Crystal record: ScInOSe2 (P4/nmm)

This crystal was built from LaInOSe2 (Aem2; itself a constructed crystal) by replacing La by Sc.

Structure relaxed by r2SCAN in our DFT code. Relaxed separately: the hybrid HSE06 (our DFT code), PBEsol (our DFT code) and the machine-learned potential SevenNet-l3i5.

Computing times, on virtual CPUs of a shared AMD EPYC server
Method | k-points | One run
r2SCAN (our DFT code) | 3×8×8 | 52 s on 1 CPU
r2SCAN (VASP) | 3×8×8 | not given
PBEsol (our DFT code) | 3×8×8 | 73 s on 1 CPU
r2SCAN+D3(BJ)-ATM (our DFT code) | 3×8×8 | 38 s on 1 CPU
MS1 (VASP) | 3×8×8 | not given
HSE06 (our DFT code) | 3×8×8 | 50 s on 8 CPUs
SevenNet-l3i5 | n/a | under 1 s on 1 CPU
One run is the wall time to compute the 10-atom cell from scratch, at fixed geometry with those k-points, plus any analysis of its bands, orbitals and charges, which differs between methods.

The cell's proportions changed by 28% as it relaxed. HSE06 tends to make a metal's bands too wide and its moments too large, so a GGA is often nearer to measurement. The density of states is a broadened average over interpolated bands, and can be 20% or more from the value at the Fermi level itself.

{"space_group": "P4/nmm (No. 129, origin choice 1)", "abc_angstrom": [3.668, 3.668, 15.356], "angles": [90, 90, 90], "sites": [["O", "2a", 0, 0, 0], ["Se", "2c", 0, 0.5, 0.1703], ["Se", "2c", 0.5, 0, 0.3984], ["In", "2c", 0, 0.5, 0.3367], ["Sc", "2c", 0.5, 0, 0.066]]}

Property | r2SCAN | HSE06 | PBEsol | SevenNet-l3i5
Formation energy (eV/atom) | −1.854 | −1.769 | −1.666 | −1.648
Volume per atom (Å³) | 20.66 | 20.70 | 20.01 | 21.14
Bulk modulus (GPa) | n/a | 37 | 52 | 45
Density of states at E_F (states/eV per atom) | 0.28 | 0.22 | 0.31 | n/a
Shear modulus (GPa) | n/a | 21 | 23 | 22
Debye temperature from elasticity (K) | n/a | 239 | 250 | 248
Highest phonon at Γ (cm⁻¹) | n/a | 574 | 564 | 517

It has no band gap in r2SCAN, and the states at the Fermi level are mainly Se p. It has none in HSE06 either.

At 0 K, PBEsol finds no imaginary vibration at the zone centre.